Relaxed surfaces of Tl2PdAs4S2Se6 (P-1)

Miller indices refer to the conventional cell with roughly a = 6.7 Å, b = 7.7 Å, c = 8.5 Å, alpha = 63.4°, beta = 92.5°, gamma = 94.2°. A slab's termination, or an adsorbate's site, needn't be the most stable one. Unless it was free, the lattice is the bulk crystal's, which may come from another functional.

A (001) slab (8 As, 2 Pd, 4 S, 12 Se and 4 Tl atoms), relaxed in r2SCAN+rVV10:
30
Lattice="6.7416 0 0 -0.5692 7.649 0 0 0 27.7259" pbc="T T F"
Se 2.896 7.378 7.172
As 0.838 6.083 7.601
Se 0.003 0.358 8.08
Se 5.001 4.505 8.115
Tl 2.372 2.719 8.418
As 4.336 6.677 8.959
S 1.263 5.376 9.697
Pd 6.356 3.729 10.031
S 4.73 2.066 10.414
As 1.65 0.751 11.177
Tl 3.739 4.784 11.721
Se 1.013 2.982 11.921
Se 6.028 7.155 12.223
As 5.177 1.469 12.555
Se 3.147 0.105 12.962
Se 3.064 3.586 14.764
As 1.034 2.222 15.171
Se 6.355 4.184 15.503
Se 5.198 0.709 15.805
Tl 1.903 6.555 16.005
As 4.561 2.94 16.549
S 1.481 1.625 17.312
Pd 6.027 7.611 17.695
S 4.379 5.964 18.028
As 1.305 4.663 18.767
Tl 3.839 0.972 19.308
Se 6.208 3.333 19.645
Se 0.641 6.835 19.611
As 4.804 5.257 20.125
Se 2.746 3.962 20.554

A (011) slab (8 As, 2 Pd, 4 S, 12 Se and 4 Tl atoms), relaxed in r2SCAN+rVV10:
30
Lattice="6.7416 0 0 -0.2027 8.5246 0 0 0 26.8631" pbc="T T F"
Se 6.128 8.129 7.224
As 1.369 1.071 7.924
Se 2.706 7.773 8.048
Tl 2.067 4.453 8.398
S 4.563 2.43 8.639
As 4.909 0.24 9.083
Se 4.735 5.492 9.885
Pd 6.143 3.478 10.032
Se 0.806 1.465 10.248
As 0.578 6.771 10.95
S 1.073 4.582 11.273
Tl 3.553 2.417 11.665
Se 2.626 7.686 12.008
As 4.108 5.788 12.219
Se 5.917 7.246 12.901
Se 5.859 3.169 13.962
As 0.926 4.627 14.644
Se 2.408 2.729 14.855
Tl 1.481 7.998 15.198
S 3.961 5.833 15.59
As 4.456 3.644 15.914
Se 4.431 0.425 16.615
Pd 5.633 6.937 16.831
Se 0.299 4.923 16.978
As 0.328 1.651 17.78
S 0.471 7.985 18.224
Tl 2.967 5.962 18.465
Se 2.328 2.642 18.815
As 3.868 0.819 18.939
Se 5.648 2.286 19.639

A (012) slab (12 As, 3 Pd, 6 S, 18 Se and 6 Tl atoms), relaxed in r2SCAN+rVV10:
45
Lattice="6.7416 0 0 -0.7719 13.7973 0 0 0 26.7074" pbc="T T F"
Tl 1.759 5.345 7.337
Se 4.368 7.071 7.964
S 4.204 3.766 8.408
As 0.238 8.708 8.355
As 0.999 2.23 8.479
Se 5.968 0.604 8.607
Se 2.304 10.007 8.701
Pd 5.76 5.38 9.11
Se 2.547 0.707 9.472
S 0.7 6.938 9.679
Se 5.579 10.02 9.844
As 4.541 2.085 9.89
As 3.726 8.447 9.854
Se 0.445 3.741 10.294
Tl 3.23 5.264 11.128
Tl 1.187 11.829 11.382
Se 3.84 13.431 12.223
As 0.418 1.25 12.521
As 0.552 8.641 12.617
Se 5.5 7.021 12.781
S 3.605 10.147 12.78
Se 2.461 2.594 12.975
Pd 5.237 11.745 13.354
Se 2.043 7.098 13.732
Se 5.745 2.671 13.926
S 0.126 13.342 13.928
As 3.951 1.051 14.09
As 4.085 8.442 14.187
Se -0.109 10.058 14.484
Tl 2.544 11.66 15.326
Tl 1.273 4.428 15.579
Se 4.058 5.951 16.413
As -0.038 7.606 16.817
As 0.777 1.245 16.853
Se 4.894 13.469 16.863
S 3.804 2.754 17.029
Se 1.956 8.984 17.235
Pd 5.485 4.312 17.598
Se 1.427 13.483 18.007
Se 5.277 9.088 18.1
As 3.504 7.462 18.228
S 0.299 5.925 18.3
As 4.266 0.983 18.352
Se 0.136 2.621 18.744
Tl 2.744 4.346 19.37

A (01-1) slab (12 As, 3 Pd, 6 S, 18 Se and 6 Tl atoms), relaxed in r2SCAN+rVV10:
45
Lattice="6.7416 0 0 0.9358 13.723 0 0 0 31.6919" pbc="T T F"
Se 3.809 8.852 7.204
Se 7.237 9.843 7.624
As 5.827 8.014 8.291
As 2.333 9.164 9.038
Se 1.709 6.89 9.585
S 5.46 8.55 10.462
Tl 4.387 5.625 10.687
Se 3.276 2.44 11.436
Pd 7.107 7.334 11.611
Se 6.74 3.489 11.857
Tl 2.995 9.123 12.356
As 5.328 1.628 12.527
S 2.071 6.261 12.84
As 1.843 2.853 13.313
Se 5.711 7.758 13.598
Se 1.175 0.581 13.829
As 5.088 5.482 14.175
S 4.892 2.188 14.672
As 1.581 6.851 14.979
Tl 4.794 12.947 15.005
Se 3.662 9.777 15.642
Se 6.915 4.982 15.687
Pd 6.539 0.982 15.846
Se 3.61 5.911 16.05
Se 7.098 10.706 16.005
Tl 2.478 2.74 16.687
As 5.691 8.837 16.712
S 2.38 13.499 17.02
As 2.184 10.206 17.517
Se 5.162 1.384 17.863
Se 1.561 7.93 18.094
As 5.429 12.835 18.378
S 5.201 9.426 18.852
As 1.008 0.336 19.165
Tl 4.277 6.564 19.336
Se 7.274 12.198 19.834
Pd 6.907 8.353 20.081
Se 3.996 13.248 20.256
Tl 2.885 10.062 21.005
S 1.812 7.138 21.23
Se 5.563 8.798 22.107
As 4.939 6.524 22.654
As 1.445 7.673 23.401
Se 6.776 5.844 24.068
Se 3.463 6.835 24.488

A (010) slab (8 As, 2 Pd, 4 S, 12 Se and 4 Tl atoms), relaxed in r2SCAN+rVV10:
30
Lattice="6.7416 0 0 0.3666 8.4845 0 0 0 30.7581" pbc="T T F"
Se 6.649 4.848 7.291
Se 3.214 3.839 7.483
As 5.219 3.74 8.867
As 1.728 5.07 8.864
S 4.888 5.41 10.366
Se 1.103 3.452 10.552
Tl 2.451 6.905 11.686
Tl 3.851 2.995 12.039
Pd 6.529 4.972 11.993
Se 5.164 6.421 13.449
S 1.516 4.716 13.577
Se 6.167 1.743 14.1
Se 2.705 0.697 14.251
As 4.515 4.744 15.078
As 1.015 6.294 15.133
As 4.752 0.452 15.625
As 1.252 2.002 15.68
Se 3.062 6.049 16.507
Se 6.341 5.003 16.658
S 4.251 2.03 17.181
Se 0.603 0.325 17.309
Tl 1.916 3.751 18.719
Pd 5.979 1.774 18.765
Tl 3.683 8.325 19.072
Se 4.664 3.294 20.206
S 0.879 1.336 20.392
As 4.039 1.676 21.894
As 0.548 3.006 21.891
Se 2.553 2.907 23.275
Se 5.86 1.898 23.467
